Relaxed point defects in Tl2TeO3 (P21/c)

Each is one defect in a periodic cell, named by the atoms that it adds and removes. Nearby atoms may have rearranged, and its site needn't be the most stable one. Unless it was free, the lattice is the bulk crystal's, which may come from another functional.

One interstitial N atom (NO24Te8Tl16, charge -3), loosely relaxed in r2SCAN+rVV10:
49
Lattice="0 -9.6473 0 8.8756 -4.8237 0.1479 -4.0824 0 10.9576" pbc="T T T"
O 5.896 -11.51 0.696
Te 5.921 -3.752 0.831
Te 5.754 -7.984 0.983
N 4.07 -6.756 0.977
Tl -0.455 -6.032 1.236
Tl -0.03 -1.323 1.302
O 6.532 -6.281 1.465
O 7.523 -13.408 1.821
O 7.432 -8.674 1.885
Tl 2.315 -8.405 2.024
Tl 2.212 -3.826 1.98
O 4.711 -3.803 2.275
O 4.824 -8.763 2.49
O 2.546 -11.263 3.422
Tl 5.085 -10.999 3.429
O 2.26 -6.202 3.434
Tl 4.754 -6.033 3.485
O -0.501 -6.317 3.756
O -0.24 -1.403 3.796
Tl -1.507 -8.66 4.133
Tl 7.293 -8.409 4.261
Te 1.352 -10.903 4.813
O 1.395 -9.03 4.81
Te 1.024 -6.068 4.831
O 0.979 -4.199 4.91
Te 3.489 -8.429 6.245
O 3.604 -10.306 6.258
Te 3.355 -3.697 6.365
O 3.253 -5.561 6.509
Tl 6.193 -10.827 6.761
Tl 6.283 -6.015 6.87
O 5.058 -13.161 7.158
O 5.043 -8.146 7.302
Tl -0.262 -8.301 7.536
O 2.279 -8.241 7.673
Tl -0.243 -3.749 7.758
O 2.287 -3.326 7.865
O 0.191 -10.505 8.759
O -2.749 -5.937 8.903
Tl 2.736 -6.113 9.03
O 0.216 -5.948 8.978
Tl 2.627 -10.645 9.102
O -2.572 -1.03 9.19
Tl 5.08 -13.064 9.708
Tl 5.264 -8.594 9.785
O -1.356 -8.081 9.864
Te -0.991 -10.8 10.195
O -0.909 -3.034 10.183
Te -1.102 -6.239 10.352

One interstitial N atom (NO24Te8Tl16, charge -1), loosely relaxed in r2SCAN+rVV10:
49
Lattice="0 -9.6473 0 8.8756 -4.8237 0.1479 -4.0824 0 10.9576" pbc="T T T"
Te 5.565 -8.317 0.89
Te 5.699 -3.578 0.935
O 5.714 -11.353 1.047
O 5.76 -6.446 1.085
Tl 8.357 -10.822 1.418
Tl 8.395 -6.141 1.421
O 7.289 -13.485 1.903
O 7.216 -8.602 1.886
Tl 2.005 -8.529 2.041
Tl 2.017 -3.665 2.142
O 4.502 -8.659 2.413
O 4.495 -3.862 2.352
O 2.421 -6.293 3.299
O 2.466 -11.138 3.424
Tl 4.94 -10.872 3.56
Tl 4.894 -6.091 3.577
O -0.363 -6.289 3.815
O -0.335 -1.427 3.818
Tl -1.51 -8.513 4.248
Tl -1.537 -3.646 4.194
Te 1.254 -6.027 4.749
O 1.248 -4.156 4.671
Te 1.251 -10.875 4.83
O 1.27 -9.004 4.871
Te 3.576 -8.457 6.356
O 3.602 -5.474 6.426
Te 3.605 -3.598 6.372
O 3.598 -10.328 6.466
Tl -2.508 -5.941 6.84
Tl 6.356 -5.972 6.893
O 5.201 -13.003 7.348
O 5.179 -8.183 7.325
Tl -0.079 -8.255 7.516
Tl -0.069 -3.558 7.541
O 2.406 -8.167 7.797
O 2.413 -3.351 7.802
O 0.271 -10.691 8.651
O 0.337 -5.833 8.792
Tl 2.727 -10.711 9.028
Tl 2.828 -5.912 9.008
O -2.547 -1.106 9.214
O -2.369 -5.882 9.389
Tl -3.603 -8.331 9.735
Tl -3.586 -3.551 9.713
O -1.088 -8.526 9.849
O -0.885 -3.139 10.025
Te -0.897 -10.865 10.129
Te -0.744 -5.783 10.363
N -0.655 -7.701 10.893

One interstitial N atom (NO24Te8Tl16, charge +1, atomic moments summing to 1.5 μB), loosely relaxed in r2SCAN+rVV10:
49
Lattice="0 -9.6473 0 8.8756 -4.8237 0.1479 -4.0824 0 10.9576" pbc="T T T"
O 5.464 -6.641 0.401
Te 5.693 -9.096 0.931
Te 5.812 -3.399 1.05
N 5.94 -5.83 1.228
O 5.917 -11.039 1.335
Tl -0.319 -1.266 1.34
Tl -0.12 -6.098 1.364
O 7.294 -8.611 1.742
O 7.451 -13.233 1.911
Tl 2.058 -8.59 2.182
Tl 2.121 -3.652 2.183
O 4.579 -8.754 2.38
O 4.644 -3.617 2.488
O 2.404 -11.078 3.435
O 2.448 -6.291 3.368
Tl 4.879 -6.141 3.703
O -0.316 -6.237 3.84
O -0.389 -1.455 3.791
Tl 4.826 -10.927 3.915
Tl -1.493 -3.719 4.216
Tl -1.486 -8.429 4.308
O 1.168 -8.956 4.738
O 1.293 -4.12 4.707
Te 1.166 -10.829 4.834
Te 1.285 -5.991 4.823
O 3.61 -5.456 6.242
Te 3.576 -3.576 6.293
O 3.463 -10.303 6.444
Te 3.52 -8.425 6.356
Tl -2.503 -5.957 6.782
Tl 6.32 -5.964 6.869
O 5.147 -12.996 7.315
O 5.142 -8.197 7.288
Tl -0.137 -8.374 7.584
Tl -0.147 -3.548 7.571
O 2.354 -3.371 7.704
O 2.359 -8.136 7.799
O 0.254 -10.599 8.806
O 0.19 -5.772 8.786
Tl 2.783 -10.797 8.898
Tl 2.74 -5.869 8.913
O -2.617 -5.782 9.224
O -2.576 -0.992 9.209
Tl 5.169 -13.185 9.825
Tl 5.142 -8.345 9.825
O -1.089 -7.953 10.045
O -0.982 -3.114 10.11
Te -0.99 -10.893 10.18
Te -1.024 -6.083 10.187

One interstitial N atom (NO24Te8Tl16, charge +3), loosely relaxed in r2SCAN+rVV10:
49
Lattice="0 -9.6473 0 8.8756 -4.8237 0.1479 -4.0824 0 10.9576" pbc="T T T"
Te 5.019 -8.268 0.203
O 5.657 -6.571 0.565
Te 5.659 -3.725 1.001
O 5.401 -11.528 1.075
Tl -0.415 -6.28 1.366
Tl -0.342 -1.194 1.482
O 7.328 -13.459 1.885
O 4.2 -8.589 1.851
O 6.837 -8.904 1.997
Tl 1.823 -8.488 2.195
Tl 2.113 -3.726 2.264
O 4.586 -4.215 2.482
N 7.145 -7.997 2.709
O 2.381 -10.94 3.3
Tl 4.867 -10.641 3.405
O 2.557 -6.399 3.365
Tl 4.974 -6.445 3.372
O -0.219 -6.141 3.904
O -0.329 -1.389 4.043
Tl -1.558 -8.396 4.325
O 1.465 -4.144 4.72
O 1.246 -8.865 4.826
Te 1.436 -6.036 4.844
Tl -1.08 -3.697 4.769
Te 1.344 -10.738 4.867
O 3.651 -5.414 6.161
Te 3.611 -3.539 6.22
O 3.602 -10.24 6.545
Te 3.582 -8.367 6.483
Tl 6.224 -10.746 6.877
Tl 6.271 -5.88 6.872
O 5.151 -12.971 7.311
Tl -0.066 -8.311 7.49
O 5.182 -8.11 7.455
Tl 0.066 -3.417 7.483
O 2.392 -3.341 7.666
O 2.383 -8.109 7.919
O 0.222 -10.765 8.728
O 0.269 -5.529 8.665
Tl 2.789 -10.816 9.014
Tl 2.826 -5.743 8.993
O -2.515 -5.808 9.245
O -2.57 -1 9.297
O -1.09 -3.314 9.731
Tl 5.265 -13.135 9.797
Tl 5.004 -8.313 9.889
Te -0.97 -11.106 10.139
Te -0.891 -5.628 10.128
O -0.659 -7.673 10.205

One interstitial N atom (NO24Te8Tl16, charge -2, atomic moments summing to 0.8 μB), loosely relaxed in r2SCAN+rVV10:
49
Lattice="0 -9.6473 0 8.8756 -4.8237 0.1479 -4.0824 0 10.9576" pbc="T T T"
O 5.704 -11.558 0.716
N 3.894 -6.432 0.815
Te 5.804 -3.808 0.906
Te 5.651 -7.836 1.032
Tl 8.31 -10.851 1.334
Tl -0.089 -1.244 1.35
O 6.359 -6.202 1.698
O 7.47 -13.361 1.799
O 7.246 -8.67 1.835
Tl 2.282 -4.021 1.904
Tl 2.174 -8.19 1.991
O 4.707 -3.819 2.444
O 4.601 -8.482 2.484
O 2.52 -11.266 3.269
Tl 5.01 -10.868 3.313
O 2.353 -6.17 3.553
O -0.439 -6.288 3.75
Tl 4.809 -5.989 3.81
O -0.241 -1.368 3.826
Tl -1.529 -8.576 4.108
Tl 7.323 -8.401 4.247
Te 1.422 -10.89 4.733
O 1.538 -9.02 4.704
Te 1.044 -6.095 4.893
O 0.965 -4.236 5.09
O 3.705 -10.35 6.231
Te 3.577 -8.475 6.264
Te 3.393 -3.718 6.38
O 3.296 -5.58 6.599
Tl 6.22 -10.873 6.729
Tl 6.344 -6.052 6.936
O 5.083 -13.147 7.197
O 5.127 -8.206 7.329
Tl -0.149 -8.536 7.417
Tl -0.186 -3.621 7.617
O 2.347 -8.327 7.682
O 2.321 -3.306 7.863
O 0.208 -5.964 8.642
O 0.272 -10.659 8.815
Tl 2.65 -6.139 8.992
O -2.76 -5.934 8.997
Tl 2.714 -10.724 9.123
O -2.492 -1.14 9.268
Tl 5.131 -13.301 9.747
O -1.25 -8.124 9.672
Tl 5.22 -8.442 9.835
Te -1.074 -6.274 10.033
Te -0.891 -10.906 10.272
O -0.897 -3.138 10.3

One interstitial N atom (NO24Te8Tl16, atomic moments summing to 0.7 μB), loosely relaxed in r2SCAN+rVV10:
49
Lattice="0 -9.6473 0 8.8756 -4.8237 0.1479 -4.0824 0 10.9576" pbc="T T T"
Te 5.719 -3.557 0.946
Te 5.641 -8.379 0.958
O 5.735 -11.335 1.053
O 5.681 -6.496 1.06
Tl -0.459 -6.037 1.293
Tl -0.458 -1.307 1.293
O 7.31 -13.476 1.909
O 7.286 -8.589 1.913
Tl 2.04 -8.562 2.158
Tl 2.009 -3.655 2.171
O 4.506 -3.844 2.352
O 4.542 -8.694 2.457
O 2.448 -6.293 3.318
O 2.462 -11.098 3.405
Tl 4.946 -10.917 3.609
Tl 4.924 -6.068 3.575
O -0.34 -6.262 3.825
O -0.331 -1.436 3.825
Tl -1.507 -8.491 4.249
Tl -1.53 -3.657 4.237
O 1.296 -4.135 4.675
Te 1.256 -10.86 4.824
O 1.264 -8.982 4.821
Te 1.278 -6.008 4.76
Te 3.601 -8.441 6.341
O 3.595 -10.312 6.444
O 3.609 -5.472 6.427
Te 3.611 -3.598 6.36
Tl 6.343 -5.965 6.878
Tl -2.513 -5.945 6.851
O 5.194 -8.185 7.327
O 5.199 -12.997 7.353
Tl -0.037 -8.301 7.416
Tl -0.05 -3.562 7.481
O 2.412 -8.151 7.772
O 2.418 -3.345 7.79
O 0.228 -10.67 8.644
O 0.318 -5.809 8.862
Tl 2.71 -10.711 9.001
Tl 2.818 -5.918 9.007
O -2.591 -1.098 9.229
O -2.416 -5.887 9.436
Tl 5.15 -13.174 9.845
O -1.115 -8.486 9.829
Tl 5.192 -8.367 9.844
O -0.929 -3.187 9.95
Te -0.935 -10.929 10.109
Te -0.796 -5.696 10.371
N -0.648 -7.76 10.808

One interstitial N atom (NO24Te8Tl16, charge +2, atomic moments summing to 0.7 μB), loosely relaxed in r2SCAN+rVV10:
49
Lattice="0 -9.6473 0 8.8756 -4.8237 0.1479 -4.0824 0 10.9576" pbc="T T T"
Te 5.54 -3.578 0.738
O 5.5 -11.346 0.771
Te 5.612 -8.448 0.817
O 5.631 -6.558 0.957
Tl 8.242 -6.002 1.064
Tl 8.395 -10.955 1.261
O 7.155 -13.397 1.705
O 7.209 -8.705 1.793
Tl 1.954 -8.606 2.021
O 4.384 -3.886 2.199
Tl 1.835 -3.626 2.21
O 4.438 -8.731 2.253
O 2.485 -6.381 3.249
Tl 4.886 -6.065 3.33
Tl 4.782 -11.027 3.355
O 2.323 -11.031 3.524
N 7.583 -5.977 3.478
O -0.295 -6.257 3.667
O -0.684 -1.836 4.127
Tl 7.21 -13.107 4.301
Tl 7.091 -9.018 4.284
Te 1.29 -6.105 4.685
O 1.397 -4.246 4.741
O 0.975 -8.95 4.813
Te 1.62 -10.637 5.202
O 3.299 -10.08 6.092
Te 3.564 -8.091 6.331
Te 3.661 -3.772 6.347
O 3.722 -5.64 6.614
Tl -2.39 -1.123 6.743
Tl -2.491 -5.979 6.851
O 5.185 -8.265 7.225
O 5.226 -13.013 7.307
Tl -0.066 -3.573 7.522
Tl -0.107 -8.279 7.652
O 2.439 -3.381 7.712
O 2.434 -8.048 7.811
O 0.354 -10.561 8.767
O 0.301 -5.747 8.844
Tl 2.807 -10.711 8.989
Tl 2.734 -5.824 9.09
O -2.428 -0.987 9.195
O -2.469 -5.802 9.299
Tl -3.553 -8.364 9.664
Tl -3.544 -3.486 9.672
O -0.835 -3.084 10.122
Te -0.833 -10.855 10.2
O -0.858 -7.875 10.276
Te -0.873 -5.997 10.297

One interstitial Ni atom (NiO24Te8Tl16, charge +2), relaxed in r2SCAN+rVV10:
49
Lattice="0 -9.6473 0 8.8756 -4.8237 0.1479 -4.0824 0 10.9576" pbc="T T T"
Te 5.539 -8.358 0.814
O 5.8 -6.441 0.894
Tl 0.53 -1.307 0.862
Te 5.661 -3.715 1.101
O 6.004 -11.552 1.399
Tl 8.321 -10.695 1.469
O 7.143 -8.188 2.015
Tl 1.896 -8.32 2.082
O 7.146 -4.428 2.082
Ni 7.119 -6.325 2.202
Tl 1.989 -3.864 2.219
O 4.377 -8.581 2.251
O 4.411 -3.922 2.479
O 2.186 -11.03 3.209
O 2.304 -6.29 3.388
Tl 4.682 -10.825 3.617
O -0.629 -1.521 3.588
O -0.472 -6.176 3.826
Tl 4.725 -6.144 3.83
Tl 7.211 -13.197 4.465
O 0.885 -8.915 4.518
Tl 7.174 -8.582 4.515
Te 0.966 -10.784 4.605
O 1.237 -4.128 4.743
Te 1.122 -5.996 4.831
O 3.084 -10.313 6.279
Te 3.42 -8.466 6.31
O 3.568 -5.469 6.341
Te 3.554 -3.588 6.306
Tl -2.465 -6.02 6.827
Tl 6.29 -5.976 6.922
O 5.084 -8.428 7.202
O 5.127 -12.988 7.338
Tl -0.05 -3.537 7.445
Tl -0.07 -8.332 7.636
O 2.371 -3.363 7.743
O 2.356 -8.095 7.811
O 0.414 -10.632 8.661
O 0.44 -5.678 8.781
Tl 2.824 -10.758 8.873
Tl 2.915 -5.885 8.953
O -2.327 -0.793 9.225
O -2.276 -6.092 9.41
Tl -3.531 -3.712 9.552
Tl 5.172 -13.063 9.815
O -0.922 -3.129 9.966
Te -0.741 -10.92 10.112
Te -0.625 -5.906 10.293
O -0.223 -7.778 10.493

One interstitial Ni atom (NiO24Te8Tl16, charge +4), loosely relaxed in r2SCAN+rVV10:
49
Lattice="0 -9.6473 0 8.8756 -4.8237 0.1479 -4.0824 0 10.9576" pbc="T T T"
Tl 0.183 -1.353 0.534
Te 5.435 -8.299 0.92
O 5.767 -6.382 0.983
Te 5.677 -3.638 1.24
Tl 8.33 -10.599 1.516
O 5.993 -11.521 1.701
Tl 1.765 -8.482 2.03
O 7.043 -8.12 2.133
O 7.121 -4.411 2.209
Tl 1.921 -3.582 2.234
O 4.309 -8.305 2.434
Ni 7.004 -6.285 2.387
O 4.38 -4.031 2.574
O 2.377 -6.368 3.249
O 2.137 -10.935 3.272
Tl 4.57 -6.136 3.488
O -0.717 -1.515 3.708
Tl 4.627 -10.704 3.763
O -0.33 -5.964 3.87
Tl -1.584 -8.225 4.399
O 0.838 -8.842 4.557
Tl 7.128 -8.588 4.632
O 1.672 -4.095 4.634
Te 0.927 -10.712 4.688
Te 1.315 -5.936 4.775
O 4.052 -5.503 5.628
Te 3.766 -3.637 6.07
O 2.818 -10.303 6.245
Te 3.386 -8.497 6.299
Tl -2.382 -6.082 6.867
Tl -2.494 -1.201 6.871
O 5.046 -8.679 7.166
O 5.247 -13.173 7.259
Tl 0.045 -3.718 7.324
O 2.544 -3.821 7.479
Tl -0.062 -8.369 7.776
O 2.382 -8.015 7.806
O 0.341 -10.81 8.642
Tl 2.756 -10.975 8.723
O 0.453 -5.72 8.861
Tl 2.866 -5.878 9
O -2.273 -6.121 9.443
O -2.371 -0.941 9.485
Tl 5.221 -8.702 9.643
O -1.037 -3.381 9.715
Tl 5.201 -13.034 9.761
Te -0.725 -11.227 10.119
Te -0.654 -5.837 10.359
O -0.224 -7.731 10.636

One interstitial Ni atom (NiO24Te8Tl16), loosely relaxed in r2SCAN+rVV10:
49
Lattice="0 -9.6473 0 8.8756 -4.8237 0.1479 -4.0824 0 10.9576" pbc="T T T"
Ni 3.534 -8.476 0.423
Te 5.985 -8.314 0.735
O 5.635 -11.422 0.871
Te 5.705 -3.657 0.859
O 5.983 -6.462 1.048
Tl -0.458 -6.113 1.292
Tl -0.367 -1.253 1.379
O 7.286 -13.422 1.896
O 4.563 -8.78 1.968
O 7.365 -8.699 1.999
Tl 2.005 -3.753 2.1
Tl 1.687 -8.469 2.326
O 4.506 -3.932 2.283
O 2.402 -11.137 3.332
Tl 4.91 -10.874 3.384
O 2.401 -6.286 3.411
Tl 4.891 -6.126 3.52
O -0.359 -6.315 3.839
O -0.366 -1.41 3.924
Tl -1.533 -3.66 4.282
Tl 7.282 -13.315 4.402
O 1.175 -4.124 4.72
Te 1.287 -10.88 4.821
O 1.333 -8.999 4.788
Te 1.213 -5.993 4.841
Te 3.582 -8.425 6.347
O 3.561 -5.448 6.346
Te 3.586 -3.574 6.341
O 3.643 -10.298 6.419
Tl 6.305 -10.75 6.89
Tl 6.339 -5.954 6.932
O 5.173 -13.006 7.34
O 5.163 -8.137 7.344
Tl -0.083 -8.474 7.526
Tl -0.094 -3.421 7.599
O 2.388 -8.178 7.78
O 2.392 -3.33 7.772
O 0.258 -5.747 8.687
O 0.378 -10.602 8.925
Tl 2.732 -5.876 8.926
Tl 2.873 -10.741 9.036
O -2.546 -5.54 9.217
O -2.388 -1.081 9.333
Tl 5.22 -13.312 9.842
Tl 5.19 -8.203 9.841
O -1.219 -7.802 9.799
Te -0.947 -5.901 10.12
O -0.731 -3.216 10.227
Te -0.797 -10.937 10.359

One interstitial Ni atom (NiO24Te8Tl16, charge +1, atomic moments summing to 1.1 μB), loosely relaxed in r2SCAN+rVV10:
49
Lattice="0 -9.6473 0 8.8756 -4.8237 0.1479 -4.0824 0 10.9576" pbc="T T T"
Te 5.517 -8.394 0.807
O 5.647 -6.502 0.805
Tl 0.514 -1.323 0.916
Te 5.653 -3.68 1.054
O 5.907 -11.489 1.314
Tl 8.294 -10.716 1.447
O 7.107 -8.341 1.927
O 7.162 -4.308 2.005
Tl 1.882 -8.357 2.107
O 4.341 -8.63 2.242
Ni 7.129 -6.307 2.185
Tl 2.002 -3.867 2.217
O 4.421 -3.92 2.453
O 2.225 -11.069 3.263
O 2.345 -6.31 3.402
Tl 4.712 -10.828 3.594
O -0.558 -1.515 3.689
O -0.432 -6.186 3.839
Tl 4.772 -6.143 3.751
Tl 7.257 -13.235 4.424
Tl 7.197 -8.567 4.451
O 0.965 -8.948 4.616
Te 1.023 -10.822 4.683
O 1.28 -4.136 4.742
Te 1.16 -6.003 4.841
O 3.597 -5.467 6.338
Te 3.557 -3.588 6.32
O 3.326 -10.308 6.418
Te 3.488 -8.445 6.372
Tl -2.518 -6.001 6.771
Tl 6.322 -5.939 6.893
O 5.131 -12.988 7.345
O 5.143 -8.277 7.266
Tl -0.077 -3.575 7.49
Tl -0.08 -8.304 7.624
O 2.375 -8.098 7.843
O 2.367 -3.374 7.755
O 0.384 -10.603 8.643
O 0.418 -5.715 8.82
Tl 2.803 -10.766 8.928
Tl 2.892 -5.872 9.031
O -2.362 -0.776 9.186
O -2.339 -5.981 9.322
Tl -3.519 -3.683 9.597
Tl 5.227 -13.045 9.835
O -0.94 -3.091 9.949
Te -0.781 -10.876 10.099
Te -0.708 -5.978 10.291
O -0.513 -7.859 10.387

One interstitial Ni atom (NiO24Te8Tl16, charge +3, atomic moments summing to 0.9 μB), loosely relaxed in r2SCAN+rVV10:
49
Lattice="0 -9.6473 0 8.8756 -4.8237 0.1479 -4.0824 0 10.9576" pbc="T T T"
Tl 0.384 -1.299 0.725
Te 5.511 -8.338 0.82
O 5.828 -6.416 0.898
Te 5.656 -3.687 1.186
O 5.999 -11.54 1.541
Tl 8.32 -10.663 1.498
Tl 1.868 -8.349 2.052
O 7.109 -8.163 2.06
O 7.142 -4.424 2.145
Tl 1.976 -3.775 2.217
O 4.348 -8.507 2.262
Ni 7.052 -6.315 2.306
O 4.399 -3.967 2.553
O 2.152 -10.983 3.17
O 2.393 -6.305 3.347
Tl 4.662 -10.753 3.65
O -0.675 -1.529 3.651
O -0.373 -6.123 3.838
Tl 4.714 -6.148 3.759
Tl -1.614 -8.305 4.372
O 0.88 -8.888 4.518
Te 0.967 -10.755 4.599
Tl 7.175 -8.618 4.573
O 1.393 -4.099 4.668
Te 1.238 -5.963 4.816
O 3.721 -5.444 6.019
Te 3.623 -3.557 6.198
O 2.985 -10.311 6.282
Te 3.395 -8.474 6.314
Tl -2.451 -6.029 6.84
Tl 6.28 -5.979 7.017
O 5.062 -8.496 7.2
O 5.153 -13.039 7.312
Tl -0.027 -3.591 7.377
O 2.413 -3.499 7.632
Tl -0.078 -8.321 7.692
O 2.351 -8.063 7.818
O 0.347 -10.701 8.631
Tl 2.768 -10.834 8.813
O 0.451 -5.659 8.801
Tl 2.893 -5.843 8.944
O -2.263 -6.082 9.426
O -2.371 -0.855 9.451
Tl 5.275 -8.613 9.689
Tl 5.16 -12.994 9.802
O -0.964 -3.242 9.86
Te -0.707 -11.058 10.134
Te -0.618 -5.861 10.314
O -0.183 -7.745 10.511
